Relaxed point defects in LaAgPd6 (P4/mmm)

Each is one defect in a periodic cell, named by the atoms that it adds and removes. Nearby atoms may have rearranged, and its site needn't be the most stable one. Unless it was free, the lattice is the bulk crystal's, which may come from another functional.

One interstitial B atom (Ag2BLa2Pd12), relaxed in r2SCAN with the lattice free:
17
Lattice="5.8047 0 4.1551 0 5.7964 4.1551 0 -5.7964 4.1551" pbc="T T T"
La 0.005 -5.711 4.123
Pd 0.005 -2.813 4.071
Ag 2.908 -2.813 4.123
La 0.005 0.086 4.123
Pd 2.908 0.086 4.123
Pd 0.005 2.984 4.175
Pd 1.578 -4.229 6.2
Pd 4.33 -4.218 6.2
B 0.005 -2.813 6.2
Pd 1.578 -1.396 6.2
Pd 4.33 -1.407 6.2
Pd 1.486 1.578 6.2
Pd 4.238 1.567 6.2
Pd 1.486 4.389 6.2
Pd 4.238 4.4 6.2
Ag 2.908 -2.813 8.278
Pd 2.908 0.086 8.278
